Relaxed surfaces of Cs2NaCrF6 (R-3m)

Miller indices refer to the conventional cell with roughly a = 6.2 Å, c = 30.3 Å. A slab's termination, or an adsorbate's site, needn't be the most stable one. Unless it was free, the lattice is the bulk crystal's, which may come from another functional.

A (01-12) slab (6 Cr, 12 Cs, 36 F and 6 Na atoms, net moment 18 μB), relaxed in r2SCAN+U:
60
Lattice="6.2318 0 0 0 10.7072 0 0 0 30.9752" pbc="T T F"
Cs 0 8.058 8.429
F 3.116 8.164 8.606
Cs 3.116 5.134 9.135
F 1.32 2.739 9.299
F 4.912 2.739 9.299
F 0 5.218 9.342
Na 0 0.852 9.5
F 1.692 10.089 9.963
F 4.54 10.089 9.963
Cr 0 3.58 10.374
Cr 3.116 8.843 10.389
F 1.734 7.562 10.841
F 4.497 7.562 10.841
Na 0 6.275 11.45
F 0 1.98 11.46
F 1.34 4.404 11.496
F 4.892 4.404 11.496
Cs 3.116 1.791 11.616
F 3.116 9.429 12.236
Cs 0 9.754 12.635
Cs 3.116 6.215 13.302
F 0 6.556 13.64
Cs 0 3.426 14.176
F 1.789 0.895 14.374
F 4.443 0.895 14.374
F 3.116 3.332 14.434
Na 3.116 9.684 14.486
F 1.375 8.374 15.088
F 4.857 8.374 15.088
Cr 3.116 1.727 15.488
Cr 0 7.08 15.488
F 1.375 5.786 15.888
F 4.857 5.786 15.888
F 3.116 0.121 16.541
Na 3.116 4.476 16.49
F 1.789 2.558 16.602
F 4.443 2.558 16.602
Cs 0 0.027 16.799
F 0 7.604 17.335
Cs 3.116 7.945 17.673
Cs 0 4.406 18.341
F 3.116 4.731 18.74
Cs 3.116 1.662 19.359
F 0 1.473 19.515
Na 0 7.886 19.525
F 1.34 9.757 19.479
F 4.892 9.757 19.479
F 1.734 6.599 20.134
F 4.497 6.599 20.134
Cr 3.116 5.317 20.586
Cr 0 10.58 20.601
F 1.692 4.071 21.012
F 4.54 4.071 21.012
Na 0 2.601 21.476
F 0 8.942 21.633
F 1.32 0.714 21.676
F 4.912 0.714 21.676
Cs 3.116 9.027 21.841
F 3.116 5.996 22.369
Cs 0 6.102 22.546

A (0001) slab (8 Cr, 16 Cs, 48 F and 8 Na atoms, net moment 24 μB), relaxed in r2SCAN+U with the first 42 atoms held:
80
Lattice="6.2318 0 0 0 10.7938 0 0 0 36.5491" pbc="T T F"
Na 0 3.598 12.42
Na 3.116 8.995 12.42
Cs 3.116 1.799 14.174
F 0 2.065 14.19
F 1.327 4.364 14.19
F 4.905 4.364 14.19
Cs 0 7.196 14.174
F 3.116 7.462 14.19
F 1.789 9.761 14.19
F 4.443 9.761 14.19
Cr 0 3.598 15.347
Cr 3.116 8.995 15.347
Cs 0 0 16.521
F 1.327 2.832 16.505
F 4.905 2.832 16.505
F 0 5.13 16.505
Cs 3.116 5.397 16.521
F 1.789 8.229 16.505
F 4.443 8.229 16.505
F 3.116 10.527 16.505
Na 0 3.598 18.275
Na 3.116 8.995 18.275
Cs 3.116 1.799 18.842
Cs 0 7.196 18.842
F 0 1.588 19.295
F 1.741 4.603 19.295
F 4.491 4.603 19.295
F 3.116 6.985 19.295
F 1.375 10 19.295
F 4.857 10 19.295
Cr 0 0 20.39
Cr 3.116 5.397 20.39
F 1.375 0.794 21.484
F 4.857 0.794 21.484
F 3.116 3.809 21.484
F 1.741 6.191 21.484
F 4.491 6.191 21.484
F 0 9.206 21.484
Cs 0 3.598 21.938
Cs 3.116 8.995 21.938
Na 3.116 1.799 22.505
Na 0 7.196 22.505
Na 0 0.018 8.496
Cs 0 3.812 8.898
Cs 3.116 8.758 8.956
F 1.753 0.98 9.104
F 4.479 0.98 9.104
F 3.116 3.339 9.189
F 1.353 6.443 9.23
F 4.878 6.443 9.23
F 0 8.812 9.16
Cr 3.116 1.774 10.224
Cr 0 7.224 10.289
F 3.116 0.152 11.309
F 1.723 2.538 11.343
F 4.509 2.538 11.343
F 0 5.639 11.407
F 1.381 8.051 11.381
F 4.851 8.051 11.381
Cs 3.116 5.371 11.607
Cs 0 0.004 11.953
Cs 3.116 5.427 24.24
F 0 5.657 24.23
F 3.116 0.26 24.324
F 1.791 2.555 24.314
F 4.441 2.555 24.314
F 1.337 7.973 24.252
F 4.895 7.973 24.252
Cs 0 10.751 24.302
Cr 0 7.197 25.442
Cr 3.116 1.789 25.456
Cs 0 3.752 26.453
F 1.357 6.385 26.488
F 4.875 6.385 26.488
F 0 8.753 26.516
Cs 3.116 8.813 26.542
F 1.799 1.047 26.667
F 4.433 1.047 26.667
F 3.116 3.308 26.662
Na 3.116 1.785 28.201

A (11-26) slab (8 Cr, 16 Cs, 48 F and 8 Na atoms, net moment 24 μB), relaxed in r2SCAN+U:
80
Lattice="10.7938 0 0 3.5979 11.8547 0 0 0 27.822" pbc="T T F"
F 6.048 10.695 8.206
F 2.783 5.007 8.381
Na 4.847 8.75 8.479
Cs 11.151 3.844 9.144
Cs 8.788 10.321 9.346
F 3.71 10.306 9.438
F 1.007 1.031 9.457
F 4.396 6.942 9.5
F 5.203 4.387 9.585
Cr 5.339 11.185 9.916
Cr 3.598 5.266 10.04
F 6.077 9.458 10.437
F 3.34 0.233 10.516
Cs 9.065 0.416 10.572
F 1.971 6.171 10.643
F 2.806 3.634 10.746
F 11.447 9.345 10.743
F 8.316 3.398 10.797
Cs 7.038 6.374 10.768
Na 10.918 7.115 11.157
Na 1.879 1.785 11.489
Cs 5.397 2.459 11.709
F 4.633 11.499 11.691
F 4.387 5.536 11.841
F 9.219 8.612 11.846
F 9.797 5.342 11.906
F 9.949 11.32 11.909
F 10.648 2.745 12.002
Cs 3.559 8.542 11.989
Cr 9.034 3.668 12.535
Cr 10.726 9.651 12.488
F 8.245 2.013 13.132
F 7.42 4.577 13.105
F 11.518 8.008 13.088
F 12.254 10.645 13.063
Cs 7.139 10.578 13.229
Cs 1.82 4.926 13.41
F 2.805 1.762 13.528
F 6.236 7.59 13.606
Na 5.432 5.414 13.795
Na 7.16 0.278 14.027
F 9.955 9.956 14.216
F 9.788 3.929 14.294
Cs 10.773 0.766 14.412
Cs 9.052 6.969 14.593
F 5.172 1.115 14.717
F 4.348 3.679 14.69
F 4.673 9.538 14.734
F 3.937 6.901 14.759
Cr 3.559 2.023 15.287
Cr 5.465 7.896 15.334
F 1.945 2.946 15.82
Cs 12.632 9.005 15.833
F 2.796 0.35 15.916
F 6.242 6.227 15.913
F 8.205 0.156 15.981
F 6.971 8.934 15.976
Cs 7.196 3.232 16.113
F 11.558 6.047 16.131
Na 10.714 3.907 16.333
Na 5.273 10.431 16.665
F 4.277 2.293 17.025
F 9.787 2.058 17.076
F 4.743 8.201 17.079
Cs 9.153 11.172 17.054
Cs 3.528 5.276 17.25
F 14.22 11.375 17.179
F 9.253 5.459 17.306
F 10.114 8.089 17.385
Cr 8.994 0.426 17.782
Cr 10.852 6.361 17.906
F 7.39 1.305 18.237
F 11.795 10.605 18.322
F 11.586 4.661 18.365
F 12.481 7.24 18.384
Cs 7.403 7.226 18.476
Cs 1.442 1.848 18.678
Na 11.344 8.797 19.343
F 9.81 0.685 19.441
F 10.143 6.851 19.616

A (11-20) slab (8 Cr, 16 Cs, 48 F and 8 Na atoms, net moment 24 μB), relaxed in r2SCAN+U:
80
Lattice="10.7072 0 0 -3.6271 10.1662 0 0 0 28.4776" pbc="T T F"
F 6.176 1.15 8.315
F 0.904 9.016 8.315
F -0.437 4.732 8.471
F 7.517 5.434 8.471
Cs 5.385 3.691 9.472
Cs 1.696 6.475 9.472
Cr 5.354 0 9.56
F 3.706 1.021 9.607
Na 7.982 1.072 9.622
Cs 0.821 2.371 9.632
Cs 6.259 7.795 9.632
Na -0.902 9.094 9.622
F 3.374 9.145 9.607
Cr -1.814 5.083 9.713
F 8.462 3.194 9.772
F -1.382 6.973 9.772
F 6.147 1.134 10.942
F 0.933 9.032 10.942
F -0.501 4.733 11.121
F 7.581 5.434 11.121
F 9.435 0.381 11.183
F -2.355 9.785 11.183
F 2.708 3.982 11.259
F 4.372 6.185 11.259
Cr 0 0 12.586
F 0.507 1.862 12.598
F 5.139 4.026 12.617
Cr 3.54 5.083 12.598
F 1.941 6.141 12.617
F 6.573 8.304 12.598
Cs 3.666 1.291 12.676
Cs 8.039 2.893 12.735
Cs -0.959 7.273 12.735
Cs 3.414 8.875 12.676
Na 0.791 4.112 12.755
Na 6.289 6.054 12.755
F 2.722 3.974 13.94
F 4.358 6.192 13.94
F 9.407 0.384 13.957
F -2.327 9.783 13.957
F 6.172 1.109 14.538
F -0.513 4.7 14.521
F 7.594 5.467 14.521
F 0.909 9.057 14.538
Na 8.103 0.971 15.722
Cs 0.855 2.19 15.743
Cs 6.225 7.976 15.743
Na -1.023 9.195 15.722
Cs 5.227 3.792 15.802
Cs 1.853 6.375 15.802
Cr 5.354 0 15.879
F 3.754 1.058 15.861
F 8.387 3.221 15.879
Cr -1.814 5.083 15.892
F -1.307 6.945 15.879
F 3.326 9.109 15.861
F 6.186 1.101 17.219
F 0.895 9.065 17.219
F -0.542 4.702 17.294
F 7.622 5.464 17.294
F 9.395 0.351 17.357
F -2.314 9.816 17.357
F 2.747 3.949 17.535
F 4.333 6.217 17.535
F 0.431 1.89 18.705
F 6.649 8.277 18.705
Cr 0 0 18.765
Cs 8.073 2.712 18.846
Cs -0.993 7.454 18.846
Na 0.912 4.011 18.856
F 5.188 4.062 18.871
Cr 3.54 5.083 18.917
F 1.892 6.104 18.871
Na 6.168 6.155 18.856
Cs 3.509 1.392 19.005
Cs 3.571 8.774 19.005
F 9.331 0.351 20.006
F -2.251 9.815 20.006
F 2.718 3.933 20.163
F 4.362 6.233 20.163

A (01-18) slab (8 Cr, 16 Cs, 48 F and 8 Na atoms, net moment 24 μB), relaxed in r2SCAN+U:
80
Lattice="6.2318 0 0 0 17.5733 0 0 0 29.2861" pbc="T T F"
F 3.116 13.831 8.462
F 1.723 4.306 8.686
F 4.509 4.306 8.686
Cs 3.116 16.671 9.305
Na 0 10.682 9.439
F 1.779 11.705 9.734
F 4.453 11.705 9.734
Cs 0 6.312 9.816
Cs 0 2.307 9.913
Cr 3.116 4.28 9.936
F 3.116 2.343 9.964
F 3.116 6.232 10.095
Cr 3.116 13.02 10.138
F 1.768 14.302 10.679
F 4.464 14.302 10.679
Na 0 15.478 10.853
Cs 3.116 9.252 10.984
F 0 9.278 11.217
F 1.771 4.314 11.385
F 4.46 4.314 11.385
F 1.303 17.294 11.555
F 4.929 17.294 11.555
F 3.116 12.308 11.975
Na 3.116 5.913 12.359
Cs 0 12.429 12.439
F 1.371 7.342 12.627
F 4.861 7.342 12.627
Cs 3.116 2.037 12.915
F 0 1.764 12.983
Cr 0 17.425 12.974
Cr 0 8.607 13.072
F 0 15.503 13.06
Cs 3.116 15.231 13.239
F 1.378 9.883 13.524
F 4.854 9.883 13.524
Cs 0 4.815 13.836
Na 3.116 11.281 13.931
F 3.116 4.895 14.415
F 1.329 17.508 14.35
F 4.903 17.508 14.35
F 0 7.94 14.871
F 1.787 12.9 14.936
F 4.445 12.9 14.936
Na 0 1.554 15.356
Cs 3.116 8.02 15.45
F 1.738 2.952 15.762
F 4.494 2.952 15.762
Cs 0 15.178 16.047
Cr 3.116 4.229 16.214
F 3.116 14.906 16.226
F 3.116 11.071 16.303
Cr 3.116 12.984 16.312
Cs 0 10.799 16.372
F 1.745 5.493 16.659
F 4.487 5.493 16.659
Cs 3.116 0.407 16.848
Na 0 6.922 16.927
F 0 0.527 17.311
F 1.813 13.115 17.731
F 4.419 13.115 17.731
F 1.344 8.521 17.901
F 4.887 8.521 17.901
F 3.116 3.557 18.069
Cs 0 3.583 18.303
Na 3.116 14.93 18.434
F 1.348 16.107 18.607
F 4.884 16.107 18.607
Cr 0 17.389 19.148
F 0 6.603 19.191
F 0 10.492 19.322
Cr 0 8.555 19.35
Cs 3.116 10.529 19.373
Cs 3.116 6.523 19.47
F 1.337 1.13 19.552
F 4.895 1.13 19.552
Na 3.116 2.154 19.847
Cs 0 13.738 19.981
F 1.393 8.529 20.6
F 4.839 8.529 20.6
F 0 16.578 20.825

A (10-14) slab (6 Cr, 12 Cs, 36 F and 6 Na atoms, net moment 18 μB), relaxed in r2SCAN+U:
60
Lattice="6.2318 0 0 0 12.3887 0 0 0 29.4588" pbc="T T F"
Cs 0 8.759 8.256
F 3.116 9.368 8.259
Na 3.116 11.636 8.811
F 1.725 3.382 9.226
F 4.506 3.382 9.226
Cs 0 1.073 9.827
F 3.116 1.132 9.772
F 1.744 10.541 10.133
F 4.488 10.541 10.133
Cr 3.116 9.165 10.195
F 1.775 7.809 10.251
F 4.457 7.809 10.251
Cr 3.116 2.988 10.425
Cs 0 5.167 10.827
F 3.116 4.752 11.175
F 1.734 2.505 11.736
F 4.497 2.505 11.736
Na 3.116 6.788 11.963
F 3.116 9.126 12.102
Cs 0 9.255 12.477
Cs 3.116 12.229 12.603
F 0 12.387 12.809
Na 0 2.325 13.113
F 1.371 6.552 13.435
F 4.861 6.552 13.435
F 0 4.302 14.103
Cs 3.116 3.858 14.168
F 1.329 1.31 14.721
F 4.903 1.31 14.721
Cr 0 6.119 14.729
F 1.329 10.928 14.738
F 4.903 10.928 14.738
Cr 0 12.313 14.729
Cs 3.116 8.381 15.29
F 0 7.936 15.355
F 1.371 5.686 16.024
F 4.861 5.686 16.024
Na 0 9.914 16.346
F 0 12.24 16.65
Cs 3.116 0.009 16.856
Cs 0 2.984 16.982
F 3.116 3.112 17.357
Na 3.116 5.45 17.496
F 1.734 9.734 17.723
F 4.497 9.734 17.723
F 3.116 7.486 18.284
Cs 0 7.071 18.631
Cr 3.116 9.25 19.034
F 1.775 4.43 19.208
F 4.457 4.43 19.208
F 1.744 1.698 19.326
F 4.488 1.698 19.326
Cr 3.116 3.073 19.263
Cs 0 11.165 19.631
F 3.116 11.106 19.687
F 1.725 8.856 20.233
F 4.506 8.856 20.233
Na 3.116 0.603 20.648
F 3.116 2.87 21.2
Cs 0 3.479 21.203

A (11-29) slab (10 Cr, 20 Cs, 60 F and 10 Na atoms, net moment 30 μB), relaxed in r2SCAN+U with the first 41 atoms held:
100
Lattice="10.7938 0 0 -1.799 13.7506 0 0 0 29.2708" pbc="T T F"
Cs 8.995 11.538 12.326
F 0.766 5.106 12.422
Na 5.397 2.593 12.531
F 3.387 11.871 12.634
F 9.789 0.909 12.845
F 6.163 4.792 12.76
F 1.532 7.706 13.022
Cs 7.196 7.718 13.033
F 4.392 0.661 13.114
Cr 1.799 12.674 13.378
F 1.005 10.936 13.642
F 3.864 3.89 13.734
Cs 8.995 3.878 13.723
F 6.402 10.687 13.911
F -0.766 6.804 13.996
F 0.211 13.476 14.122
Na 0 9.004 14.225
F 4.631 6.49 14.334
Cs 7.196 0.058 14.43
Cr 5.397 4.739 14.521
Cs 3.598 9.42 14.611
F 6.163 2.988 14.707
Na 0 0.474 14.816
F 8.784 9.753 14.919
F 0.766 2.674 15.046
F 2.593 12.542 15.131
Cs 1.799 5.6 15.319
F 6.929 5.588 15.308
F 7.99 12.293 15.399
Cr 7.196 10.555 15.663
F 6.402 8.818 15.927
Cs 3.598 1.76 16.008
F 9.261 1.772 16.019
F 1.005 8.569 16.196
F 4.631 4.686 16.281
F 5.608 11.358 16.407
Na 5.397 6.886 16.51
F 10.028 4.372 16.619
Cs 0 11.691 16.715
Cr 0 2.621 16.806
Cs 8.995 7.302 16.896
F 6.245 8.992 8.306
Cs 8.76 8.26 9.178
F 3.817 8.079 9.351
F 7.996 1.286 9.487
Cs 6.95 4.078 9.888
F 4.578 10.659 9.851
Cr 5.395 8.91 9.963
Cs 3.726 13.663 10.05
F 6.235 7.172 10.269
F 10.46 0.208 10.413
Na -0.084 4.671 10.408
F 0.712 6.842 10.444
F 4.468 2.857 10.585
Cs 1.945 9.797 10.723
F 6.964 9.755 10.825
F 9.757 2.821 10.856
Cr 8.937 1.051 11.11
Cs 3.657 5.953 11.333
F 9.247 6.022 11.423
F 6.275 13.122 11.524
F 1.044 12.736 11.639
Cs 1.843 1.822 11.758
F 4.633 8.874 11.802
Na 5.433 11.099 11.872
F 7.416 1.934 11.988
F -0.746 8.617 12.006
Cr 0 6.862 12.221
F 0.751 0.857 17.068
Na 3.541 12.086 17.112
F 3.381 7.609 17.246
F 6.094 0.532 17.369
Cs 7.174 3.438 17.55
F 7.986 10.473 17.49
F 1.502 3.47 17.703
F 2.57 10.151 17.66
Cr 1.76 8.431 17.96
Cs 7.033 13.422 18.147
F 0.95 6.666 18.171
F 6.348 6.413 18.433
F 1.989 13.459 18.401
F 10.045 2.558 18.583
F 0.154 9.274 18.611
Na -0.214 4.852 18.724
F 4.656 2.296 18.998
Cr 5.385 0.476 19.16
Cs 3.542 5.42 19.178
Cs 5.012 9.565 19.23
Na 8.992 9.61 19.25
F 4.346 12.488 19.278
F 8.713 5.637 19.599
F 2.525 8.238 19.667
Cs 1.926 1.339 19.764
F 7.008 1.266 19.81
Cr 7.038 6.354 20.143
F 7.766 8.101 20.064
F 6.419 4.613 20.563
F 4.652 0.629 20.928
F 5.524 7.04 20.949
Na 5.807 2.593 20.997

A (10-17) slab (8 Cr, 16 Cs, 48 F and 8 Na atoms, net moment 24 μB), relaxed in r2SCAN+U with the first 40 atoms held:
80
Lattice="6.2318 0 0 -3.1159 16.1331 0 0 0 31.5787" pbc="T T F"
Na 3.116 15.334 12.516
F 1.789 6.565 13.18
F 4.443 6.565 13.18
F -1.741 11.139 13.268
F 1.741 11.139 13.268
Cr 3.116 5.243 13.604
F -1.375 15.48 13.941
F 1.375 15.48 13.941
F 1.789 3.921 14.029
F 4.443 3.921 14.029
Na 0 11.285 14.693
Cs 3.116 8.785 14.937
F 0 8.983 15.116
Cs 0 1.654 15.207
F 0 13.492 15.153
Cr 0 15.416 15.291
F 3.116 1.206 15.429
Cs 3.116 13.044 15.375
F 3.116 5.716 15.466
Cs 0 5.913 15.645
Na 3.116 3.413 15.889
F -1.327 10.777 16.553
F 1.327 10.777 16.553
F -1.375 15.351 16.642
F 1.375 15.351 16.642
Cr 0 9.456 16.978
F 1.375 3.56 17.314
F 4.857 3.56 17.314
F -1.327 8.134 17.402
F 1.327 8.134 17.402
Na 3.116 15.498 18.067
Cs 0 12.998 18.311
F 0 1.572 18.527
F 3.116 13.196 18.49
Cs 3.116 5.867 18.581
Cs 3.116 1.124 18.748
Cr 0 3.495 18.665
F 0 5.419 18.803
F 0 9.928 18.839
Cs 3.116 10.126 19.019
Cs 3.116 0.592 8.31
F 0 0.51 8.41
F 1.36 2.322 9.92
F 4.872 2.322 9.92
Cr 0 1.012 10.213
F -1.736 11.327 10.623
F 1.736 11.327 10.623
F -1.752 15.856 10.68
F 1.752 15.856 10.68
Cs 0 4.351 11.461
Na 3.116 7.166 11.501
Cs 0 13.554 11.498
Cs 0 9.325 11.647
F 3.116 4.875 11.735
F 3.116 9.28 11.786
Cr 3.116 11.266 11.888
F 0 1.49 12.158
Cs 3.116 1.649 12.205
F 3.116 13.149 12.225
Na 0 7.596 19.148
F -1.777 14.96 20.006
F 1.777 14.96 20.006
F 1.362 3.435 20.063
F 4.869 3.435 20.063
Cr 3.116 13.657 20.361
F 1.726 7.685 20.656
F 4.506 7.685 20.656
F -1.75 12.352 20.839
F 1.75 12.352 20.839
Na 3.116 3.815 21.155
Cs 0 9.737 21.899
F 3.116 5.741 21.996
Cr 3.116 7.686 22.047
Cs 0 5.636 22.141
F 3.116 9.633 22.063
Cs 0 14.447 22.154
F 3.116 14 22.296
Na 3.116 11.712 22.439
F 1.718 7.701 23.296
F 4.513 7.701 23.296
